Relaxed structures: GeBrAt

One point defect at a time was put into GeBrAt: Ge vacancy; At-on-Br antisite; At vacancy. The perfect cell has 27 atoms. Its lattice was held, and the atoms relaxed.

GeBrAt (P3m1), relaxed in r2SCAN+rVV10 (our DFT code):
{"group": "P3m1", "cell": {"a": 4.175, "c": 6.614}, "sites": [["At", "1c", "2/3", "1/3", 0.7185], ["Br", "1b", "1/3", "2/3", 0.2309], ["Ge", "1a", 0, 0, 0.9986]]}

GeBrAt (P3m1), relaxed in rVV10 (our DFT code):
{"group": "P3m1", "cell": {"a": 4.249, "c": 6.562}, "sites": [["At", "1c", "2/3", "1/3", 0.7114], ["Br", "1b", "1/3", "2/3", 0.2377], ["Ge", "1a", 0, 0, 0.9988]]}

GeBrAt (P3m1), relaxed in LDA (VASP):
{"group": "P3m1", "cell": {"a": 4.107, "c": 6.39}, "sites": [["At", "1c", "2/3", "1/3", 0.7119], ["Br", "1b", "1/3", "2/3", 0.236], ["Ge", "1a", 0, 0, 0.9999]]}

A neutral Ge vacancy in GeBrAt (P3m1), 27-atom cell, relaxed in r2SCAN+rVV10 (our DFT code):
{"group": "R3m", "cell": {"a": 12.524, "c": 19.842}, "sites": [["At", "9b", 0.1081, 0.554, 0.2363], ["At", "9b", 0.1092, 0.2184, 0.2409], ["At", "9b", 0.1094, 0.2189, 0.9076], ["Br", "9b", 0.1954, 0.0977, 0.7473], ["Br", "9b", 0.2073, 0.4147, 0.0791], ["Br", "9b", 0.2215, 0.4431, 0.7407], ["Ge", "3a", 0, 0, 0.3209], ["Ge", "3a", 0, 0, 0.6758], ["Ge", "18c", 0.0188, 0.3515, 0.6653]]}

A neutral Ge vacancy in GeBrAt (P3m1), 27-atom cell, relaxed in rVV10 (our DFT code):
{"group": "R3m", "cell": {"a": 12.747, "c": 19.685}, "sites": [["At", "9b", 0.1072, 0.5536, 0.2335], ["At", "9b", 0.1086, 0.2172, 0.9065], ["At", "9b", 0.1095, 0.219, 0.2382], ["Br", "9b", 0.2057, 0.1029, 0.7474], ["Br", "9b", 0.2139, 0.4278, 0.0805], ["Br", "9b", 0.2186, 0.4373, 0.745], ["Ge", "3a", 0, 0, 0.3265], ["Ge", "3a", 0, 0, 0.671], ["Ge", "18c", 0.015, 0.3458, 0.6655]]}

A neutral Ge vacancy in GeBrAt (P3m1), 27-atom cell, relaxed in LDA (VASP):
{"group": "R3m", "cell": {"a": 12.32, "c": 19.169}, "sites": [["At", "9b", 0.1073, 0.2145, 0.9089], ["At", "9b", 0.1076, 0.5538, 0.2338], ["At", "9b", 0.1096, 0.2192, 0.2384], ["Br", "9b", 0.2084, 0.1042, 0.7461], ["Br", "9b", 0.2145, 0.4289, 0.0794], ["Br", "9b", 0.2155, 0.431, 0.7454], ["Ge", "3a", 0, 0, 0.3285], ["Ge", "3a", 0, 0, 0.6679], ["Ge", "18c", 0.0121, 0.3428, 0.6653]]}

A neutral At-on-Br antisite in GeBrAt (P3m1), 27-atom cell, relaxed in r2SCAN+rVV10 (our DFT code):
{"group": "R3m", "cell": {"a": 12.524, "c": 19.842}, "sites": [["At", "3a", 0, 0, 0.9765], ["At", "9b", 0.2213, 0.1107, 0.1284], ["At", "9b", 0.222, 0.111, 0.4616], ["At", "9b", 0.2221, 0.4443, 0.4612], ["Br", "3a", 0, 0, 0.2991], ["Br", "3a", 0, 0, 0.632], ["Br", "18c", 0.0003, 0.3324, 0.2988], ["Ge", "9b", 0.1087, 0.5544, 0.5536], ["Ge", "9b", 0.111, 0.2221, 0.2219], ["Ge", "9b", 0.1111, 0.5555, 0.2212]]}

A neutral At-on-Br antisite in GeBrAt (P3m1), 27-atom cell, relaxed in rVV10 (our DFT code):
{"group": "R3m", "cell": {"a": 12.747, "c": 19.685}, "sites": [["At", "3a", 0, 0, 0.9777], ["At", "9b", 0.2219, 0.111, 0.1266], ["At", "9b", 0.2219, 0.4439, 0.4585], ["At", "9b", 0.2222, 0.4443, 0.1262], ["Br", "3a", 0, 0, 0.3014], ["Br", "3a", 0, 0, 0.6339], ["Br", "18c", 0.0002, 0.3331, 0.3009], ["Ge", "9b", 0.109, 0.5545, 0.5532], ["Ge", "9b", 0.1103, 0.5552, 0.8893], ["Ge", "9b", 0.1107, 0.5554, 0.2213]]}

A neutral At-on-Br antisite in GeBrAt (P3m1), 27-atom cell, relaxed in LDA (VASP):
{"group": "R3m", "cell": {"a": 12.32, "c": 19.169}, "sites": [["At", "3a", 0, 0, 0.6446], ["At", "9b", 0.221, 0.1105, 0.793], ["At", "9b", 0.222, 0.4439, 0.1255], ["At", "9b", 0.2222, 0.1111, 0.1262], ["Br", "3a", 0, 0, 0.3007], ["Br", "3a", 0, 0, 0.9677], ["Br", "18c", 0.0008, 0.3338, 0.6338], ["Ge", "9b", 0.1085, 0.5543, 0.2202], ["Ge", "9b", 0.1111, 0.2222, 0.2219], ["Ge", "9b", 0.1111, 0.5556, 0.5558]]}

A neutral At vacancy in GeBrAt (P3m1), 27-atom cell, spin-polarized, relaxed in r2SCAN+rVV10 (our DFT code):
{"group": "R3m", "cell": {"a": 12.524, "c": 19.842}, "sites": [["At", "3a", 0, 0, 0.3538], ["At", "3a", 0, 0, 0.6847], ["At", "18c", 0.0021, 0.3344, 0.0181], ["Br", "9b", 0.0784, 0.5392, 0.5161], ["Br", "9b", 0.1079, 0.2157, 0.1917], ["Br", "9b", 0.1109, 0.5554, 0.1885], ["Ge", "9b", 0.1976, 0.0988, 0.1111], ["Ge", "9b", 0.2196, 0.4392, 0.4427], ["Ge", "9b", 0.2214, 0.1107, 0.4439]]}

A neutral At vacancy in GeBrAt (P3m1), 27-atom cell, spin-polarized, relaxed in rVV10 (our DFT code):
{"group": "R3m", "cell": {"a": 12.747, "c": 19.685}, "sites": [["At", "3a", 0, 0, 0.3497], ["At", "3a", 0, 0, 0.6817], ["At", "18c", 0.001, 0.3312, 0.0157], ["Br", "9b", 0.0907, 0.5453, 0.5189], ["Br", "9b", 0.11, 0.555, 0.1902], ["Br", "9b", 0.1106, 0.2212, 0.1935], ["Ge", "9b", 0.2063, 0.1032, 0.112], ["Ge", "9b", 0.2209, 0.4418, 0.4423], ["Ge", "9b", 0.2221, 0.1111, 0.4443]]}

A neutral At vacancy in GeBrAt (P3m1), 27-atom cell, spin-polarized, relaxed in LDA (VASP) (doubtful):
{"group": "R3m", "cell": {"a": 12.32, "c": 19.169}, "sites": [["At", "3a", 0, 0, 0.0176], ["At", "3a", 0, 0, 0.3502], ["At", "18c", 0.0004, 0.335, 0.3498], ["Br", "9b", 0.0796, 0.5398, 0.183], ["Br", "9b", 0.11, 0.22, 0.8596], ["Br", "9b", 0.1109, 0.5555, 0.8574], ["Ge", "9b", 0.199, 0.0995, 0.7754], ["Ge", "9b", 0.2207, 0.4415, 0.1111], ["Ge", "9b", 0.2221, 0.4442, 0.7789]]}
